Relaxed surfaces of ZrTa2N2 (P63/mmc)

Miller indices refer to the conventional cell with roughly a = 3.1 Å, c = 15.5 Å. A slab's termination, or an adsorbate's site, needn't be the most stable one. Unless it was free, the lattice is the bulk crystal's, which may come from another functional.

A (10-10) slab (16 N, 16 Ta and 8 Zr atoms), relaxed in PBEsol:
40
Lattice="3.0835 0 0 0 15.2976 0 0 0 27.4617" pbc="T T F"
Zr 0 11.473 7.676
N 1.542 10.008 8.351
N 1.542 12.939 8.351
Ta 0 8.943 9.359
Ta 0 14.004 9.359
Zr 1.542 11.473 10.237
Ta 1.542 1.038 10.339
Ta 1.542 6.61 10.339
N 0 2.335 10.886
N 0 5.314 10.886
N 0 10.051 11.115
N 0 12.895 11.115
Zr 1.542 3.824 11.669
Ta 1.542 8.827 12.015
Ta 1.542 14.119 12.015
Ta 0 1.196 12.869
Ta 0 6.453 12.869
Zr 0 11.473 12.956
N 1.542 2.432 13.644
N 1.542 5.216 13.644
N 1.542 10.081 13.818
N 1.542 12.865 13.818
Zr 0 3.824 14.506
Ta 0 8.845 14.593
Ta 0 14.102 14.593
Ta 1.542 1.179 15.446
Ta 1.542 6.47 15.446
Zr 1.542 11.473 15.792
N 0 2.403 16.347
N 0 5.246 16.347
N 0 9.984 16.576
N 0 12.963 16.576
Ta 1.542 8.687 17.123
Ta 1.542 14.259 17.123
Zr 1.542 3.824 17.225
Ta 0 1.294 18.102
Ta 0 6.355 18.102
N 1.542 2.359 19.111
N 1.542 5.29 19.111
Zr 0 3.824 19.785

A (10-11) slab (16 N, 16 Ta and 8 Zr atoms), relaxed in PBEsol:
40
Lattice="3.0835 0 0 1.5417 15.5289 0 0 0 25.9607" pbc="T T F"
Zr 3.083 10.912 7.619
N 1.542 9.37 8.058
N 1.542 12.192 8.554
Ta 1.542 0.307 8.684
Ta 3.083 8.168 8.897
N 3.083 1.453 9.36
Ta 1.542 5.724 9.465
Ta 3.083 13.234 9.587
N 3.083 4.365 9.811
Zr 1.542 10.53 10.167
Zr 1.542 2.778 10.354
N 3.083 8.978 10.803
Ta 1.542 15.441 11.07
N 3.083 11.803 11.236
Ta 1.542 7.621 11.491
Ta 3.083 5.127 11.94
N 1.542 0.998 12.077
Ta 1.542 12.853 12.295
N 1.542 3.768 12.486
Zr 3.083 10.068 12.842
Zr 3.083 2.247 13.119
N 1.542 8.546 13.474
Ta 3.083 14.99 13.665
N 1.542 11.316 13.883
Ta 3.083 7.188 14.021
Ta 1.542 4.694 14.47
N 3.083 0.511 14.724
Ta 3.083 12.402 14.891
N 3.083 3.336 15.157
Zr 1.542 9.536 15.607
Zr 1.542 1.785 15.794
N 3.083 7.95 16.15
Ta 1.542 14.61 16.373
Ta 1.542 6.59 16.496
N 3.083 10.861 16.6
Ta 3.083 4.146 17.064
Ta 1.542 12.007 17.276
N 1.542 0.123 17.407
N 1.542 2.944 17.903
Zr 3.083 1.403 18.341

A (0001) slab (8 N, 8 Ta and 4 Zr atoms), relaxed in PBEsol:
20
Lattice="3.0835 0 0 0 5.3407 0 0 0 30.2976" pbc="T T F"
Zr 1.542 4.322 7.779
N 0 0.008 8.886
N 1.542 2.696 8.982
Ta 1.542 0.917 10.045
Ta 0 3.543 10.195
Ta 0 1.795 12.507
Ta 1.542 4.476 12.51
N 0 0.018 13.73
N 1.542 2.682 13.723
Zr 0 3.577 15.14
Zr 1.542 0.907 15.157
N 0 0.011 16.574
N 1.542 2.688 16.568
Ta 0 1.805 17.787
Ta 1.542 4.465 17.79
Ta 1.542 0.873 20.103
Ta 0 3.588 20.253
N 0 0.026 21.315
N 1.542 2.679 21.411
Zr 0 1.652 22.519

A (20-21) slab (32 N, 32 Ta and 16 Zr atoms), relaxed in PBEsol with the first 36 atoms held:
80
Lattice="3.0835 0 0 1.5417 30.7115 0 0 0 28.0795" pbc="T T F"
Ta 1.542 8.256 11.704
N 3.083 20.006 11.836
Ta 3.083 0.559 11.926
Ta 1.542 13.52 12.163
N 3.083 24.784 12.253
Ta 3.083 5.822 12.385
N 3.083 27.626 12.501
Zr 1.542 18.508 12.599
Zr 3.083 10.811 12.82
N 1.542 1.692 12.918
Ta 1.542 23.496 13.034
N 1.542 4.535 13.166
Ta 3.083 15.799 13.256
Ta 1.542 28.759 13.494
N 1.542 9.312 13.583
Ta 3.083 21.062 13.715
N 1.542 12.154 13.831
Zr 3.083 3.036 13.929
N 1.542 16.932 14.248
Zr 3.083 26.05 14.151
Ta 3.083 8.024 14.364
N 1.542 19.774 14.496
Ta 1.542 0.327 14.586
Ta 3.083 13.287 14.824
N 1.542 24.552 14.913
Ta 1.542 5.59 15.045
N 1.542 27.394 15.161
Zr 3.083 18.276 15.259
Zr 1.542 10.578 15.481
N 3.083 1.46 15.578
Ta 3.083 23.264 15.694
N 3.083 4.302 15.826
Ta 1.542 15.567 15.916
N 3.083 9.08 16.243
Ta 3.083 28.527 16.154
Ta 1.542 20.83 16.375
Zr 3.083 11.299 7.614
N 1.542 9.771 8.149
N 1.542 12.705 8.418
Zr 3.083 26.435 8.945
Ta 3.083 8.609 9.059
Ta 3.083 13.689 9.517
N 1.542 24.922 9.503
Ta 1.542 0.754 9.573
N 1.542 27.797 9.769
Ta 1.542 6.2 9.859
Zr 1.542 11.064 10.147
N 3.083 1.973 10.155
N 3.083 4.882 10.362
Ta 3.083 23.769 10.427
Ta 1.542 15.93 10.742
Ta 3.083 28.914 10.728
N 3.083 9.552 10.9
Zr 1.542 3.354 11.076
N 3.083 12.406 11.149
Ta 1.542 21.347 11.239
N 3.083 17.122 11.499
Zr 1.542 26.266 11.495
Zr 1.542 2.82 16.585
N 3.083 11.964 16.581
Ta 1.542 7.739 16.841
N 3.083 16.68 16.931
Zr 1.542 25.732 17.003
N 3.083 19.535 17.18
Ta 1.542 13.156 17.337
Ta 3.083 0.172 17.352
Ta 3.083 5.317 17.653
N 3.083 24.204 17.718
Zr 1.542 18.022 17.932
N 3.083 27.113 17.924
Ta 1.542 22.886 18.221
N 1.542 1.29 18.31
Ta 1.542 28.333 18.507
N 1.542 4.164 18.577
Ta 3.083 15.397 18.563
Ta 3.083 20.477 19.02
Zr 3.083 2.651 19.134
N 1.542 16.382 19.661
N 1.542 19.315 19.931
Zr 3.083 17.787 20.465
